Relaxed structures from a DFT study of a regular O atom near the interface of amorphous Al2O3 on amorphous InGaZn4O7

They can include metastable forms and reference structures, such as a clean host or a free molecule. Learned potentials proposed many of the starting structures, and made any amorphous part.

A reaction's end (Al52Ga11HIn11O155Zn44, charge +1), relaxed in HSE06:
274
Lattice="11 0 0 0 11 0 0 0 25.5228" pbc="T T T"
Al 3.618 1.348 0.023
Zn 3.479 4.385 0.101
O 8.559 7.763 0.148
Zn 0.566 1.344 0.223
O 5.482 3.932 0.19
Zn 5.071 8.616 0.346
Al 10.701 4.579 0.351
Zn 2.204 7.015 0.407
Ga 6.619 0.498 0.525
Zn 10.51 7.913 0.453
O 7.027 9.746 0.547
In 7.566 5.851 0.69
O 3.193 8.851 0.762
O 2.965 5.634 1.446
O 5.989 7.218 1.408
Zn 8.628 2.23 1.54
O 3.968 1.869 1.678
O 10.442 1.545 1.853
O 6.865 1.357 2.12
O 7.772 3.958 2.051
O 10.864 4.478 2.125
O 0.86 7.615 2.097
In 7.744 8.468 2.1
In 5.711 3.205 2.297
Zn 4.452 6.533 2.392
O 8.594 6.567 2.515
Zn 1.342 5.716 2.607
Zn 2.38 8.931 2.626
Zn 10.766 10.878 2.839
O 9.537 9.361 2.933
O 1.703 10.713 2.947
Ga 3.059 0.976 3.045
Zn 0.341 2.794 3.182
O 4.857 4.884 3.318
In 8.932 4.833 3.641
Zn 10.515 7.74 3.585
O 3.787 7.926 3.624
O 6.949 9.591 3.62
O 4.4 0.033 3.847
O 2.19 2.469 3.787
Zn 6.298 0.652 3.886
O 5.567 2.553 4.367
O 1.953 5.48 4.463
Zn 5.289 8.943 4.45
Ga 8.626 10.011 4.58
O 10.2 3.394 4.692
In 3.418 3.877 4.67
O 10.263 0.156 4.793
Zn 5.745 5.722 4.847
O 0.912 8.386 4.898
O 9.971 6.294 4.987
Zn 2.602 7.338 5.094
O 7.578 5.035 5.283
O 7.668 0.419 5.361
Zn 0.916 10.3 5.403
O 6.329 7.379 5.561
Zn 4.246 0.474 5.735
In 0.378 4.83 5.744
O 8.929 8.605 5.722
Zn 9.412 1.55 5.942
Ga 8.102 6.871 5.903
O 4.644 4.642 6.099
O 2.405 0.233 6.232
In 6.445 3.225 6.199
O 5.084 9.752 6.2
In 10.705 7.906 6.633
O 1.819 3.599 6.673
O 3.244 7.747 6.862
Zn 6.625 10.816 6.924
O 5.367 1.464 7.02
Zn 1.534 1.68 7.063
O 8.185 2.459 7.151
Zn 5.336 8.154 7.253
O 0.562 6.149 7.428
O 0.701 9.506 7.437
Zn 2.781 9.596 7.47
O 10.706 1.481 7.595
O 8.765 6.945 7.711
Zn 4.692 5.125 7.987
O 6.258 4.048 8.201
Zn 2.334 6.79 8.242
O 6.762 9.638 8.446
Ga 1.978 3.851 8.535
O 5.614 6.763 8.541
Zn 4.245 1.196 8.588
Zn 9.71 2.865 8.555
Zn 0.036 10.848 8.662
Zn 7.006 2.378 8.819
O 2.567 2.137 8.902
Zn 7.311 5.631 8.859
O 3.842 10.314 8.936
Zn 10.259 5.718 8.982
O 3.122 5.136 9.124
In 8.332 8.526 9.159
O 8.794 4.475 9.344
O 0.404 4.013 9.43
O 9.512 10.136 9.704
O 2.338 7.77 9.842
O 5.696 1.408 9.938
O 8.574 2.05 10.085
Zn 5.706 10.247 10.097
O 10.456 7.139 10.273
O 1.178 10.972 10.256
O 7.548 7.09 10.416
Zn 5.537 7.282 10.405
In 2.855 9.621 10.705
Ga 8.574 0.381 10.834
In 2.151 1.696 10.984
Ga 8.434 3.682 11.118
Ga 1.096 7.274 11.069
Zn 3.48 5.105 11.245
O 4.767 8.846 11.244
Ga 5.413 2.474 11.399
O 6.615 3.896 11.357
Zn 0.42 4.403 11.399
Zn 10.794 9.98 11.414
O 7.191 10.377 11.364
O 3.713 3.183 11.505
Zn 8.992 6.959 11.737
O 3.485 0.322 11.826
O 9.611 4.938 11.845
O 4.954 6.145 11.947
O 1.718 5.78 12.05
O 1.208 8.82 12.053
O 9.798 0.433 12.183
O 0.74 2.659 12.163
O 9.418 8.653 12.657
Zn 6.477 5.299 12.78
O 8.468 2.639 12.891
Zn 4.739 7.852 12.982
Zn 7.759 9.585 13.028
O 5.638 1.632 13.134
Ga 10.198 1.983 13.133
Al 4.123 0.54 13.424
O 8.007 6.237 13.612
Zn 0.032 8.581 13.703
Zn 9.675 5.288 13.799
O 3.017 7.54 13.883
Al 2.02 6.079 14.031
Ga 7.122 2.421 14.114
Zn 4.317 3.258 14.076
O 6.347 8.322 14.107
Zn 1.578 2.694 14.151
O 2.736 4.438 14.233
O 0.238 6.668 14.24
O 3.199 1.667 14.299
O 6.191 4.066 14.338
O 4.234 9.99 14.338
O 0.206 1.254 14.43
O 10.542 3.735 14.391
O 7.22 10.634 14.611
Al 2.865 8.927 14.946
O 1.247 9.632 14.855
Al 7.575 7.314 14.97
Al 5.796 9.759 15.247
Al 0.378 0.009 15.566
O 7.801 1.885 15.767
O 9.04 7.832 15.841
Al 8.134 0.179 15.978
O 4.363 5.697 16.006
O 1.843 6.017 15.997
O 9.724 10.428 15.963
Al 10.761 3.776 16.107
Al 2.974 4.442 16.14
Al 5.9 4.768 16.054
Al 0.204 6.703 16.061
O 4.597 3.248 16.163
O 6.852 6.36 16.243
O 1.497 3.27 16.263
O 5.332 0.164 16.552
O 10.101 5.421 16.579
O 3.192 8.415 16.59
O 6.352 8.893 16.695
O 7.389 4.145 16.979
Al 9.739 8.964 16.956
O 0.909 0.546 17.073
Al 4.841 1.783 17.109
O 0.333 8.182 17.073
O 9.856 2.868 17.24
Al 3.511 6.5 17.389
Al 1.617 2.011 17.527
Al 7.966 2.533 17.519
Al 8.524 5.384 17.506
O 7.738 0 17.721
Al 6.42 7.46 17.791
Al 1.927 8.649 17.82
O 3.284 1.539 17.939
O 3.083 4.732 17.923
Al 6.077 10.241 17.96
O 6.17 2.326 18.213
O 5.023 6.566 18.433
O 7.776 6.601 18.573
O 2.427 7.198 18.62
O 9.484 9.418 18.66
O 2.207 10.028 18.837
O 1.095 2.947 18.93
O 8.793 1.891 19.083
Al 10.192 3.076 19.084
O 9.159 4.571 19.071
O 5.99 8.827 19.074
Al 8.938 0.129 19.216
Al 3.312 0.338 19.236
O 5.072 0.128 19.309
Al 2.519 4.186 19.463
Al 5.744 3.094 19.718
Al 10.014 8.47 20.03
O 3.949 3.105 20.096
O 6.453 4.689 20.061
O 1.155 5.294 20.062
Al 8.179 5.613 20.122
Al 5.194 5.935 20.068
O 0.735 8.398 20.152
O 10.669 0.241 20.256
Al 2.041 6.96 20.324
Al 1.175 10.136 20.413
O 9.347 6.962 20.462
O 7.745 10.8 20.535
O 3.579 5.578 20.632
Al 5.041 8.645 20.553
Al 6.089 0.34 20.817
O 2.438 0.416 20.784
O 10.522 3.034 20.938
O 3.32 8.33 20.974
O 5.909 2.063 21.157
O 5.858 7.162 21.182
Al 0.598 4.342 21.392
Al 10.749 1.424 21.641
O 9.518 9.154 21.612
O 5.295 9.991 21.644
Al 4.234 2.624 21.829
O 2.205 3.747 22.034
O 8.354 5.526 22.025
O 1.848 6.64 22.132
Al 9.027 7.322 22.161
Al 8.405 10.438 22.171
O 0.939 10.072 22.36
O 9.226 1.117 22.485
Al 3.272 5.34 22.487
Al 2.338 0.318 22.575
Al 2.988 8.062 22.741
O 3.948 1.148 22.768
O 4.708 4.081 22.791
O 1.058 1.625 22.913
O 10.838 4.826 22.939
O 6.842 0.268 23.001
O 7.634 7.952 22.985
Al 5.975 7.239 23.061
O 4.221 6.814 23.158
Al 9.089 4.705 23.326
O 10.429 7.475 23.261
Al 10.626 9.296 23.37
Al 5.057 10.557 23.369
O 3.258 9.837 23.47
Al 7.939 1.499 23.574
O 7.576 3.352 23.629
Al 0.851 6.371 23.656
Al 1.648 3.261 23.759
O 8.971 9.96 23.86
Al 5.886 4.32 24.049
O 2.276 5.085 24.076
O 5.752 8.865 24.077
O 6.549 5.903 24.209
O 1.944 7.86 24.214
Al 7.701 8.902 24.537
H 7.851 3.344 24.58
O 3.022 2.747 24.755
Al 2.116 9.574 24.988
O 5.052 0.421 25.066
O 0.393 3.164 25.091
O 9.074 4.715 25.107
O 0.296 9.522 25.075
O 8.009 1.507 25.3
O 2.17 0.331 25.445
O 0.327 6.149 25.412
